Trigonal LaCoAl4Ge2 from first principles

LaCoAl4Ge2 was built from LaNiAl4Ge2 (R-3m; itself a constructed crystal) by replacing Ni by Co.

We optimised the atoms and lattice with plane-wave r2SCAN, keeping the symmetry. For comparison we relaxed it with the hybrid HSE12, PBEsol and the machine-learned potential SevenNet-l3i5.

Computing times, on virtual CPUs of a shared AMD EPYC server
Method | k-points | One run
r2SCAN | 10×10×10 | 89 s on 1 CPU
PBEsol | 10×10×10 | 44 s on 1 CPU
r2SCAN (second run) | 10×10×10 | 56 s on 1 CPU
HSE12 | 8×8×8 | 43 s on 8 CPUs
SevenNet-l3i5 | n/a | under 1 s on 1 CPU
PBEsol+DMFT (w2dynamics) | 10×10×10 | not given
One run is the wall time to compute the 8-atom cell from scratch, at fixed geometry with those k-points, plus any analysis of its bands, orbitals and charges, which differs between methods. DMFT's k-points and times are for primitive cells, which can have fewer atoms, and one run covers its bands and all the iterations of its loop.

The properties listed below are for a state with no moment on Co. HSE12 tends to make a metal's bands too wide and its moments too large, so a GGA is often nearer to measurement. HSE12 is a refit of the screened hybrid HSE06, with more exact exchange. The density of states is a broadened average over interpolated bands, and can be 20% or more from the value at the Fermi level itself.

The crystal is trigonal (R-3m). Its primitive cell in extended XYZ format, in Å:
8
Lattice="-2.0486 3.5483 0 -2.0486 -3.5483 0 2.0486 -1.1828 10.6739" pbc="T T T"
Al 0 0 6.044
Al -2.049 -1.183 4.63
Al -2.049 1.183 2.955
Al 0 -2.366 7.719
Co 0 -2.366 5.337
Ge 0 0 8.731
Ge -2.049 -1.183 1.943
La 0 0 0

At 0 K, r2SCAN finds no imaginary vibration at the zone centre.

Formation energy (eV/atom): r2SCAN gives −0.475, PBEsol gives −0.459, SevenNet-l3i5 gives −0.514
Volume per atom (Å³): r2SCAN gives 19.40, HSE12 gives 19.24, PBEsol gives 19.08, SevenNet-l3i5 gives 19.89
Bulk modulus (GPa): PBEsol gives 90, SevenNet-l3i5 gives 86
Density of states at E_F (states/eV per atom): r2SCAN gives 0.36, HSE12 gives 0.25, PBEsol gives 0.38
Shear modulus (GPa): PBEsol gives 49, SevenNet-l3i5 gives 30
Debye temperature from elasticity (K): PBEsol gives 393, SevenNet-l3i5 gives 311
Highest phonon at Γ (cm⁻¹): r2SCAN gives 341, PBEsol gives 337, SevenNet-l3i5 gives 305

It has no band gap in r2SCAN, and the states at the Fermi level are mainly Al p, Co d and Ge p. It has none in HSE12 either. Dynamical mean-field theory (PBEsol+DMFT in w2dynamics; U = 7.3 eV and J = 0.88 eV on Co d; no 4f states) describes the paramagnet at 600 K. Such results depend on U and J. The paramagnet is a Fermi liquid. It has a mass enhancement of 1.1 and no large unscreened d moment.